Relaxed structures: amorphous Hf53La38Zr9 oxide

A learned potential made each cell by melting and quenching, and DFT then relaxed it at 0 K.

A cell of the glass, with its volume free (Hf19La14O65Zr3), relaxed in r2SCAN+rVV10:
101
Lattice="11.2117 0 0 0 11.2117 0 0 0 11.2117" pbc="T T T"
La 10.851 0.186 0.052
O 8.786 6.328 0.084
Hf 4.378 7.377 0.272
O 4.424 9.855 0.292
O 0.214 5.123 0.522
O 6.461 7.948 0.488
O 1.991 10.924 0.499
Hf 6.547 10 0.618
O 7.495 3.856 0.698
O 5.143 5.618 0.671
Zr 10.498 7.087 0.668
O 9.935 2.045 1.021
O 8.52 10.565 1.047
Hf 3.743 0.631 1.305
La 7.652 1.724 1.818
O 4.905 2.446 1.775
La 7.188 6.015 1.822
La 1.799 9.126 1.849
O 5.651 0.023 2.043
O 2.394 1.857 2.323
O 0.72 6.901 2.258
O 4.076 8.065 2.258
O 2.574 4.693 2.411
O 9.663 7.971 2.405
O 10.986 10.544 2.399
Hf 0.601 4.778 2.522
O 6.97 9.174 2.725
O 9.833 5.464 2.878
Hf 8.964 9.852 2.92
O 3.261 10.581 2.973
Hf 3.711 3.24 3.139
Hf 5.07 9.682 3.384
O 4.959 4.883 3.473
O 10.942 3.222 3.589
O 7.722 3.308 3.626
O 8.457 0.4 3.71
La 0.673 1.063 3.656
La 3.281 6.608 3.908
Hf 10.843 7.365 4.08
O 7.357 5.885 4.259
O 1.462 8.289 4.272
Zr 9.436 4.292 4.506
O 0.918 5.598 4.461
O 2.444 2.962 4.781
Hf 6.264 4.207 4.775
O 10.108 9.206 4.776
O 4.813 8.327 4.929
O 5.015 2.548 4.98
O 5.497 10.908 4.998
La 7.32 1.22 5.507
O 9.604 6.25 5.464
O 1.908 0.363 5.598
O 7.712 8.781 5.592
O 8.053 3.573 6.004
Hf 1.66 4.4 6.049
O 3.281 5.559 5.999
Hf 7.564 6.853 6.003
Zr 3.413 1.543 6.124
O 9.475 0.656 6.25
O 10.804 4.061 6.239
La 1.792 9.328 6.338
Hf 5.721 9.446 6.447
O 6.166 5.167 6.543
Hf 9.278 9.872 6.587
O 0.006 7.536 7.008
O 1.995 2.721 7.223
O 3.977 9.884 7.222
O 7.228 10.755 7.248
O 6.165 7.651 7.33
Hf 10.446 5.721 7.483
O 11.093 10.188 7.494
O 8.429 6.137 7.719
La 10.859 1.7 7.754
Hf 7.529 4.143 7.91
O 1.306 5.304 7.902
O 3.96 1.371 8.003
La 4.394 6.057 8.034
O 6.913 2.281 8.29
O 9.093 8.826 8.353
O 9.455 3.944 8.535
O 1.849 8.812 8.705
Hf 11.106 8.53 8.847
Hf 7.455 0.525 9.169
O 1.295 0.769 9.212
Hf 2.523 2.36 9.248
O 6.31 5.067 9.212
O 9.364 0.915 9.428
O 10.928 6.496 9.516
La 7.319 7.571 9.492
La 3.383 10.351 9.463
O 3.309 4.33 9.573
O 4.744 7.717 9.564
O 6.844 9.893 9.813
O 0.813 3.36 9.893
Hf 1.486 5.307 9.988
O 3.707 1.577 10.678
La 5.413 3.475 10.825
O 6.648 1.05 10.913
La 9.603 3.827 10.865
O 10.968 8.826 10.946
O 2.442 6.809 11.029

A cell of the glass, with its volume free (Hf19La14O65Zr3), relaxed in r2SCAN+rVV10:
101
Lattice="11.2931 0 0 0 11.2931 0 0 0 11.2931" pbc="T T T"
La 3.299 3.004 0.39
O 3.382 9.446 0.373
O 0.125 10.735 0.524
O 1.75 4.938 0.567
O 6.982 0.127 0.695
Hf 6.186 5.819 0.653
Zr 4.962 10.968 0.749
La 10.842 1.693 0.808
O 6.324 7.96 1.033
O 1.7 1.817 1.378
O 10.493 5.849 1.455
O 4.405 5.939 1.535
O 9.422 8.998 1.454
O 9.073 3.072 1.642
O 4.739 1.52 1.669
La 6.868 2.559 1.903
O 1.395 7.388 2.025
La 1.743 10.28 2.081
O 7.39 5.156 2.382
Hf 10.558 7.653 2.438
Hf 1.466 5.276 2.513
O 5.011 10.227 2.638
Hf 9.588 4.601 2.75
O 0.121 3.677 2.887
La 7.458 9.928 2.913
O 0.077 0.656 3.031
O 2.737 3.729 3.042
La 4.57 7.753 3.085
O 2.736 0.517 3.465
O 6.724 0.806 3.579
Hf 1.462 2.084 3.583
O 0.164 9.03 3.611
Zr 4.638 1.14 3.737
O 9.176 6.848 3.676
O 6.722 7.916 3.798
O 5.418 3.087 3.882
O 0.168 6.122 4.007
O 2.783 6.123 4.003
O 2.844 9.069 4.096
Hf 7.275 6.136 4.308
Hf 1.477 7.649 4.644
Hf 3.931 4.357 4.651
O 9.107 4.429 4.719
O 5.383 5.754 4.734
O 9.203 1.487 4.92
La 10.667 10.91 4.942
O 8.406 10.135 5.096
O 3.324 2.346 5.211
O 0.529 2.062 5.362
O 4.759 0.08 5.506
Zr 10.072 6.183 5.804
O 11.149 7.855 5.946
La 7.204 1.115 5.979
Hf 10.073 2.916 5.952
O 5.053 8.447 6.045
Hf 3.568 9.666 5.955
O 8.023 6.414 6.205
O 1.72 10.885 6.28
O 2.435 7.938 6.429
O 3.354 4.812 6.533
O 11.05 4.674 6.638
Hf 3.735 1.282 6.923
La 8.355 9.09 7.137
O 8.453 2.794 7.196
La 4.524 6.754 7.481
O 10.516 10.218 7.469
O 5.346 2.148 7.58
O 10.736 1.914 7.743
Hf 0.702 0.305 7.838
O 3.892 10.694 7.784
O 7.427 11.061 7.892
La 1.718 4.006 7.968
O 9.746 6.859 8.027
O 2.207 1.702 8.115
O 6.205 4.962 8.086
La 0.741 8.152 8.183
O 6.748 7.709 8.328
Hf 7.919 5.994 8.441
Hf 9.271 2.491 9.077
O 3.15 8.255 9.074
Hf 5.691 3.414 9.152
O 1.345 5.986 9.152
O 8.84 4.433 9.307
O 1.348 10.4 9.282
O 3.768 3.753 9.447
Hf 3.319 10.204 9.645
O 7.245 2.061 9.699
Hf 7.4 0.038 9.876
O 8.248 9.396 10.006
O 5.614 10.071 10.134
O 9.398 0.539 10.17
O 10.922 3.131 10.166
O 5.1 6.691 10.304
Hf 6.53 8.213 10.321
La 10.679 5.529 10.397
O 7.746 6.476 10.496
O 11.089 8.05 10.492
O 3.784 0.66 10.657
La 2.851 6.941 11.047
Hf 10.076 9.639 10.951
O 5.898 3.912 11.264

A cell of the glass, with its volume free (Hf19La14O65Zr3), relaxed in r2SCAN+rVV10:
101
Lattice="11.2575 0 0 0 11.2575 0 0 0 11.2575" pbc="T T T"
La 1.707 2.193 0.042
O 3.772 3.394 0.001
Hf 11.204 8.115 0.001
O 7.84 2.412 0.196
Hf 7.094 4.481 0.276
Hf 8.337 9.712 0.534
O 10.599 2.392 0.726
Hf 10.578 4.574 0.77
Hf 5.788 7.438 0.938
O 1.558 8.395 1.041
O 10.502 6.539 1.229
O 1.952 11.141 1.448
O 1.23 4.661 1.496
O 7.279 6.131 1.48
O 9.956 8.869 1.633
O 5.942 3.69 1.722
O 8.763 11.247 1.766
O 5.085 0.879 1.938
Hf 9 2.025 1.932
O 8.949 4.121 2.042
O 7.124 8.834 1.983
La 3.791 4.546 2.118
O 4.555 7.071 2.415
O 2.581 2.396 2.631
La 11.182 10.576 2.664
Hf 3.377 0.463 2.887
O 4.176 9.853 2.886
La 0.989 6.633 2.993
La 8.663 7.195 2.963
O 10.659 1.598 3.221
La 6.561 10.852 3.385
O 7.787 1.819 3.566
La 7.028 4.095 3.837
O 1.822 8.804 3.779
Hf 1.023 2.524 4.054
Hf 3.864 8.261 4.057
O 0.635 4.472 4.21
O 2.916 6.325 4.211
O 1.751 0.427 4.342
O 4.627 4.185 4.428
O 7.078 6.315 4.497
O 10.434 6.653 4.508
O 4.644 0.81 4.577
O 10.693 9.729 4.844
O 5.673 8.858 4.919
O 9.015 4.055 5.282
Hf 1.397 9.942 5.473
O 2.565 3.132 5.567
Hf 4.491 2.461 5.662
O 7.413 11.059 5.702
La 8.899 1.764 5.779
O 11.224 2.403 5.775
Hf 3.339 5.22 5.812
O 8.316 8.439 5.767
Hf 10.746 4.665 5.909
O 3.27 9.296 5.877
O 6.456 2.851 5.953
Zr 6.52 7.324 6.074
Hf 10.288 7.955 6.052
O 4.477 6.815 6.374
O 0.912 8.29 6.602
La 4.97 10.666 6.684
O 1.685 5.561 6.895
O 10.126 6.235 7.139
O 3.946 1.381 7.233
Hf 8.157 10.06 7.256
O 1.129 10.868 7.293
O 4.54 4.209 7.428
La 1.599 1.943 7.502
O 7.171 5.786 7.475
Hf 6.648 3.918 7.679
O 11.06 3.816 7.81
O 9.507 0.247 7.854
O 8.265 2.851 7.873
La 2.722 7.938 7.945
O 6.916 8.451 7.949
O 9.814 8.922 7.894
O 6.68 10.917 8.39
O 4.273 9.455 8.614
Hf 11.074 10.46 8.78
Zr 0.954 5.136 8.868
La 8.767 6.809 8.98
O 2.372 3.512 9.086
O 2.846 6.081 9.426
O 0.33 0.991 9.562
La 9.625 2.456 9.592
Hf 4.08 4.517 9.609
Hf 6.016 9.418 9.604
O 6.084 3.705 9.659
O 11.195 6.75 9.765
O 1.335 9.342 9.853
O 0.177 3.977 10.326
O 8.864 4.893 10.534
O 9.956 9.626 10.457
O 3.44 0.382 10.608
O 7.336 8.148 10.637
O 5.335 5.76 11.04
O 6.808 10.741 10.984
La 5.547 1.525 11.111
O 4.633 8.843 11.178
Zr 2.824 9.866 11.23

A cell of the glass, with its volume free (Hf19La12O64Zr4), relaxed in r2SCAN+rVV10:
99
Lattice="10.9965 0 0 0 10.9965 0 0 0 10.9965" pbc="T T T"
Hf 5.221 1.838 0.155
O 0.917 0.059 0.293
Hf 4.851 5.492 0.317
Hf 1.278 5.594 0.278
La 8.621 0.076 0.423
O 10.227 5.605 0.418
O 9.736 2.036 0.545
O 4.975 10.868 0.525
O 3.013 1.753 0.565
O 10.03 8.787 0.662
Zr 2.87 10.742 0.838
O 1.029 3.621 1.011
O 5.008 7.491 1.098
O 4.913 3.507 1.171
O 8.037 3.874 1.292
O 3.081 5.457 1.344
O 6.909 9.397 1.495
O 8.295 6.906 1.784
O 6.468 1.482 1.954
O 2.123 9.322 2.157
O 5.857 5.509 2.308
O 0.863 6.321 2.379
Hf 6.545 7.523 2.529
La 2.859 3.292 2.636
Hf 6.548 3.53 2.553
La 9.797 4.704 2.579
Hf 5.705 10.646 2.572
O 3.798 0.204 2.735
La 3.12 7.245 2.789
La 10.568 8.434 2.89
O 0.196 10.711 3.534
O 5.098 8.873 3.576
O 8.382 8.927 3.91
O 2.065 1.526 3.979
O 4.955 2.941 3.968
Hf 2.227 10.452 3.97
O 0.192 3.454 4.112
O 7.607 4.127 4.135
O 3.249 5.384 4.311
O 9.803 6.469 4.333
O 9.119 1.393 4.398
O 6.324 0.138 4.49
O 6.423 6.941 4.509
O 1.532 8.389 4.616
Hf 0.173 1.437 4.749
La 1.059 5.509 5.124
Hf 8.303 10.698 5.087
La 5.41 4.969 5.332
O 3.794 10.611 5.33
Hf 4.864 1.477 5.425
Zr 8.253 7.264 5.379
Zr 5.288 9.268 5.773
O 1.378 10.791 5.907
O 9.929 10.051 6.004
La 8.57 3.145 6.12
Hf 0.543 8.932 6.338
O 7.255 9.027 6.251
O 6.176 2.564 6.43
O 10.882 2.084 6.624
O 3.483 2.153 6.69
O 10.358 4.692 6.825
O 7.485 5.881 6.77
O 9.68 7.714 6.812
O 8.057 0.662 6.917
O 1.034 6.973 6.981
O 4.239 8.26 7.069
O 5.342 0.054 7.151
O 2.261 4.458 7.198
O 5.021 4.922 7.674
La 2.907 0.095 7.769
Hf 0.613 3.402 7.9
Hf 10.317 6.24 8.114
O 1.172 9.374 8.196
La 8.727 9.543 8.152
Hf 6.693 1.355 8.254
Hf 3.715 3.502 8.299
O 7.815 3.126 8.355
La 2.864 6.749 8.439
Hf 6.701 5.834 8.691
O 1.912 2.236 8.99
O 4.822 1.962 9.152
O 0.772 5.323 9.191
O 8.762 5.498 9.33
O 10.385 3.054 9.439
O 10.241 7.85 9.377
O 7.051 10.592 9.391
O 5.039 6.736 9.584
O 7.47 7.672 9.601
O 10.036 10.609 9.666
O 3.343 4.726 9.919
O 3.007 9.812 10.034
La 5.496 8.972 10.173
Hf 0.602 9.259 10.156
Hf 8.501 3.479 10.289
O 6.498 4.656 10.292
O 7.161 1.883 10.4
O 1.676 7.473 10.605
Zr 0.661 2.062 10.808
Hf 9.012 7.11 10.905

A cell of the glass, with its volume free (Hf19La14O65Zr3), relaxed in r2SCAN+rVV10:
101
Lattice="11.2995 0 0 0 11.2995 0 0 0 11.2995" pbc="T T T"
Zr 8.704 1.503 0.123
O 2.637 0.773 0.207
La 3.116 4.314 0.324
Hf 4.777 1.1 0.387
O 10.285 2.865 0.513
O 7.592 3.252 0.454
O 6.713 0.487 0.557
Hf 0.834 1.848 0.564
O 5.466 5.321 0.718
Hf 6.624 7.062 0.81
O 0.338 6.676 1.038
La 9.349 4.888 1.213
O 3.83 8.73 1.211
O 6.774 9.158 1.165
O 10.096 9.216 1.331
Hf 2.302 10.364 1.328
Hf 2.302 7.409 1.352
O 4.388 2.7 1.56
O 1.626 3.17 1.938
Hf 8.437 10.126 1.972
O 9.188 0.642 2.051
O 8.266 7.044 2.108
O 4.142 11.091 2.105
O 1.054 0.399 2.236
O 2.631 5.84 2.488
O 1.569 8.805 2.63
O 5.757 7.274 2.749
Zr 5.221 9.324 2.698
La 10.745 7.663 2.977
La 5.673 3.959 3.102
O 10.694 4.935 3.182
O 7.856 4.687 3.336
O 6.792 10.567 3.302
La 3.174 1.678 3.461
Hf 1.283 4.296 3.606
O 9.41 9.711 3.754
La 10.606 0.518 3.995
O 5.552 1.904 4.094
Hf 7.404 6.615 4.087
O 3.221 3.887 4.243
O 4.234 8.949 4.366
O 0.541 2.658 4.572
O 9.299 7.095 4.643
Hf 6.885 0.59 4.759
O 8.558 1.739 4.759
La 3.493 6.654 4.752
O 5.616 5.651 4.851
O 2.439 0.21 5.025
O 1.206 5.817 5.048
La 9.425 3.978 5.132
O 7.1 8.328 5.22
Hf 9.208 8.854 5.687
O 7.832 5.424 5.994
Zr 3.414 9.982 5.97
O 10.802 10.306 6.048
O 2.17 8.356 6.064
O 7.963 10.642 6.053
O 5.414 11.089 6.077
La 1.354 1.462 6.724
O 10.726 7.742 6.666
Hf 6.069 5.278 6.883
Hf 0.63 6.055 6.922
O 3.892 5.835 7.032
Hf 6.514 9.22 6.978
O 5.203 3.419 7.129
O 10.502 1.912 7.221
O 10.267 5.052 7.256
Hf 0.707 9.216 7.362
O 4.536 9.179 7.544
O 2.155 10.635 7.486
O 8.437 8.702 7.589
O 1.498 4.345 7.686
O 6.232 7.159 7.687
La 9.172 0.107 7.983
O 3.093 2.064 8.03
Hf 3.482 4.04 7.994
La 5.085 1.028 8.227
O 1.295 7.356 8.464
O 7.134 4.671 8.628
La 8.643 6.582 8.6
O 6.851 10.602 8.579
O 10.985 10.182 8.785
La 4.092 7.412 8.981
La 10.731 3.339 9.074
O 8.723 1.886 9.476
O 4.377 4.904 9.563
O 10.133 8.03 10.037
O 10.513 5.399 10.058
O 5.257 2.467 10.238
O 4.798 10.939 10.242
Hf 0.415 6.902 10.324
O 1.466 3.125 10.442
Hf 6.392 4.252 10.438
O 6.027 8.083 10.351
Hf 6.577 10.062 10.518
O 2.505 6.571 10.808
Hf 10.65 9.869 10.789
O 10.879 0.586 10.909
O 7.752 5.893 10.902
O 8.619 10.525 10.857
O 1.293 9.168 11.239
